Relaxed structures: P63/mmc Tm(10-11) on Fm-3m Cs2GeF6(111)

6 cells of Tm(10-11) on 4 of Cs2GeF6(111), with [1-210] along [1-21]; the film is strained by +1.7% and −0.7% in the plane and −0.3% along its normal. The learned potential PET-MAD placed the film on the substrate, for up to three pairs of terminations. DFT then relaxed up to 6 Å on each side of the interface, with the rest of the substrate held and the rest of the film rigid, and the same atoms of each slab alone.

The interface (Cs32F96Ge16Tm60), relaxed in r2SCAN+rVV10:
204
Lattice="0 10.8219 0 -12.4961 0 0 0 0 46.08" pbc="T T F"
Cs -6.247 3.604 6.894
Cs 0.001 3.604 6.894
Cs -9.371 9.015 6.894
Cs -3.123 9.015 6.894
F -11.211 0.745 7.098
F -7.541 0.741 7.099
F -4.963 0.745 7.098
F -1.293 0.741 7.099
F -9.375 3.922 7.097
F -3.127 3.922 7.097
F -10.665 6.152 7.099
F -8.087 6.156 7.098
F -4.417 6.152 7.099
F -1.839 6.156 7.098
F -6.251 9.334 7.097
F -0.003 9.334 7.097
Ge -6.25 0 8.113
Ge -0.002 0 8.113
Ge -9.373 5.411 8.113
Ge -3.126 5.411 8.113
F -6.254 1.473 9.172
F -0.006 1.473 9.172
F -10.649 4.672 9.172
F -8.098 4.674 9.171
F -4.401 4.672 9.172
F -1.85 4.674 9.171
F -9.378 6.884 9.172
F -3.13 6.884 9.172
F -11.222 10.085 9.171
F -7.525 10.083 9.172
F -4.974 10.085 9.171
F -1.277 10.083 9.172
Cs -9.369 1.805 9.452
Cs -3.121 1.805 9.452
Cs -12.493 7.216 9.452
Cs -6.245 7.216 9.452
Cs -6.248 0 12.006
Cs 0 0 12.006
Cs -9.372 5.411 12.006
Cs -3.124 5.411 12.006
F -9.372 0.324 12.235
F -3.124 0.324 12.235
F -10.654 2.544 12.235
F -8.09 2.544 12.235
F -4.406 2.544 12.235
F -1.842 2.544 12.235
F -6.248 5.735 12.235
F 0 5.735 12.235
F -11.214 7.955 12.235
F -7.53 7.955 12.235
F -4.966 7.955 12.235
F -1.282 7.955 12.235
Ge -9.372 1.804 13.282
Ge -3.124 1.804 13.282
Ge -6.248 7.215 13.282
Ge 0 7.215 13.282
F -10.654 1.064 14.328
F -8.09 1.064 14.328
F -4.406 1.064 14.328
F -1.842 1.064 14.328
F -9.372 3.284 14.328
F -3.124 3.284 14.328
F -11.214 6.475 14.328
F -7.53 6.475 14.328
F -4.966 6.475 14.328
F -1.282 6.475 14.328
F -6.248 8.695 14.328
F 0 8.695 14.328
Cs -6.248 3.607 14.557
Cs 0 3.607 14.557
Cs -9.372 9.018 14.557
Cs -3.124 9.018 14.557
Cs -9.372 1.804 17.108
Cs -3.124 1.804 17.108
Cs -6.248 7.215 17.108
Cs 0 7.215 17.108
F -6.248 2.127 17.337
F 0 2.127 17.337
F -11.214 4.347 17.337
F -7.53 4.347 17.337
F -4.966 4.347 17.337
F -1.282 4.347 17.337
F -9.372 7.538 17.337
F -3.124 7.538 17.337
F -10.654 9.758 17.337
F -8.09 9.758 17.337
F -4.406 9.758 17.337
F -1.842 9.758 17.337
Ge -6.248 3.607 18.383
Ge 0 3.607 18.383
Ge -9.372 9.018 18.383
Ge -3.124 9.018 18.383
F -11.214 2.867 19.43
F -7.53 2.867 19.43
F -4.966 2.867 19.43
F -1.282 2.867 19.43
F -6.248 5.087 19.43
F 0 5.087 19.43
F -10.654 8.278 19.43
F -8.09 8.278 19.43
F -4.406 8.278 19.43
F -1.842 8.278 19.43
F -9.372 10.498 19.43
F -3.124 10.498 19.43
Cs -6.248 0 19.659
Cs 0 0 19.659
Cs -9.372 5.411 19.659
Cs -3.124 5.411 19.659
Cs -6.235 3.641 22.191
Cs -9.569 9.066 22.204
Cs -0.024 3.666 22.252
F -9.307 3.953 22.349
F -7.979 6.109 22.27
F -10.54 6.201 22.264
Cs -3.287 9.014 22.265
F -11.529 0.694 22.367
F -4.24 6.182 22.421
F -1.592 0.609 22.584
F -3.01 3.905 22.567
F -0.298 9.299 22.689
F -6.536 9.355 22.738
F -5.564 0.866 22.902
F -1.687 6.143 22.901
F -8.016 0.485 23.27
Ge -9.284 5.465 23.358
Ge -0.202 0.04 23.596
Ge -3.12 5.356 23.739
Ge -6.538 10.64 24.021
F -9.214 6.991 24.293
F -0.208 1.607 24.434
F -8.031 4.707 24.422
F -10.62 4.819 24.356
Cs -6.137 7.04 24.504
F -11.315 10.221 24.537
Cs -3.427 1.806 24.661
Cs -9.851 2.063 24.734
F -5.009 9.979 24.675
Cs -12.185 7.259 24.775
F -1.342 10.237 24.904
F -7.487 9.573 25.169
F -6.624 1.156 25.296
F -1.359 3.946 25.256
F -5.72 4.862 26.29
F -2.392 8.605 26.698
Tm -1.175 3.489 27.29
Tm -1.331 10.468 27.402
Tm -7.525 4.983 27.535
Tm -7.341 1.376 27.579
Tm -7.714 8.784 27.575
Tm -1.493 6.941 27.899
Tm -4.298 5.027 27.951
Tm -4.232 8.836 28.065
Tm -10.432 6.852 28.225
Tm -10.475 10.499 28.175
Tm -10.355 3.267 28.317
Tm -4.037 1.473 28.495
Tm -12.423 1.487 30.142
Tm -6.148 6.879 30.083
Tm -6.134 3.316 30.228
Tm -12.35 5.124 30.233
Tm -12.388 8.692 30.201
Tm -6.172 10.466 30.258
Tm -8.95 1.446 30.648
Tm -2.66 3.419 30.605
Tm -2.679 10.393 30.643
Tm -8.956 5.104 30.707
Tm -2.826 6.905 30.723
Tm -8.995 8.694 30.683
Tm -4.638 1.486 32.84
Tm -10.886 3.29 32.84
Tm -4.638 5.093 32.84
Tm -10.886 6.897 32.84
Tm -4.638 8.701 32.84
Tm -10.886 10.504 32.84
Tm -1.255 1.483 33.303
Tm -7.503 3.287 33.303
Tm -1.255 5.09 33.303
Tm -7.503 6.894 33.303
Tm -1.255 8.697 33.303
Tm -7.503 10.501 33.303
Tm -9.385 1.484 35.663
Tm -3.137 3.288 35.663
Tm -9.385 5.091 35.663
Tm -3.137 6.895 35.663
Tm -9.385 8.699 35.663
Tm -3.137 10.502 35.663
Tm -6.02 1.483 36.15
Tm -12.268 3.287 36.15
Tm -6.02 5.09 36.15
Tm -12.268 6.894 36.15
Tm -6.02 8.697 36.15
Tm -12.268 10.501 36.15
Tm -1.685 1.482 38.339
Tm -7.933 3.286 38.339
Tm -1.685 5.09 38.339
Tm -7.933 6.893 38.339
Tm -1.685 8.697 38.339
Tm -7.933 10.501 38.339
Tm -10.823 1.477 38.802
Tm -4.575 3.28 38.802
Tm -10.823 5.084 38.802
Tm -4.575 6.888 38.802
Tm -10.823 8.692 38.802
Tm -4.575 10.495 38.802

The strained slab of P63/mmc Tm(10-11) alone (Tm60), relaxed in r2SCAN+rVV10:
60
Lattice="0 10.8219 0 -12.4961 0 0 0 0 25.6" pbc="T T F"
Tm -7.854 1.469 7.366
Tm -1.605 3.273 7.365
Tm -7.853 5.076 7.365
Tm -1.605 6.881 7.365
Tm -7.854 8.684 7.366
Tm -1.606 10.488 7.366
Tm -4.434 1.47 7.8
Tm -10.682 3.273 7.8
Tm -4.434 5.077 7.801
Tm -10.682 6.88 7.801
Tm -4.434 8.684 7.8
Tm -10.682 10.487 7.799
Tm -0.093 1.47 9.889
Tm -6.342 3.273 9.89
Tm -0.094 5.077 9.89
Tm -6.342 6.881 9.89
Tm -0.093 8.685 9.89
Tm -6.341 10.488 9.889
Tm -9.225 1.469 10.361
Tm -2.977 3.273 10.362
Tm -9.225 5.077 10.361
Tm -2.977 6.881 10.362
Tm -9.225 8.684 10.362
Tm -2.977 10.488 10.362
Tm -4.882 1.471 12.57
Tm -11.13 3.275 12.57
Tm -4.882 5.078 12.57
Tm -11.13 6.882 12.57
Tm -4.882 8.686 12.57
Tm -11.13 10.489 12.57
Tm -1.5 1.468 13.034
Tm -7.748 3.272 13.034
Tm -1.5 5.075 13.034
Tm -7.748 6.879 13.034
Tm -1.5 8.682 13.034
Tm -7.748 10.486 13.034
Tm -9.63 1.469 15.394
Tm -3.382 3.273 15.394
Tm -9.63 5.076 15.394
Tm -3.382 6.88 15.394
Tm -9.63 8.684 15.394
Tm -3.382 10.487 15.394
Tm -6.264 1.468 15.881
Tm -0.017 3.272 15.881
Tm -6.264 5.075 15.881
Tm -0.017 6.879 15.881
Tm -6.264 8.682 15.881
Tm -0.017 10.486 15.881
Tm -1.93 1.467 18.069
Tm -8.178 3.271 18.069
Tm -1.93 5.075 18.069
Tm -8.178 6.878 18.069
Tm -1.93 8.682 18.069
Tm -8.178 10.486 18.069
Tm -11.068 1.462 18.533
Tm -4.82 3.265 18.533
Tm -11.068 5.069 18.533
Tm -4.82 6.873 18.533
Tm -11.068 8.677 18.533
Tm -4.82 10.48 18.533
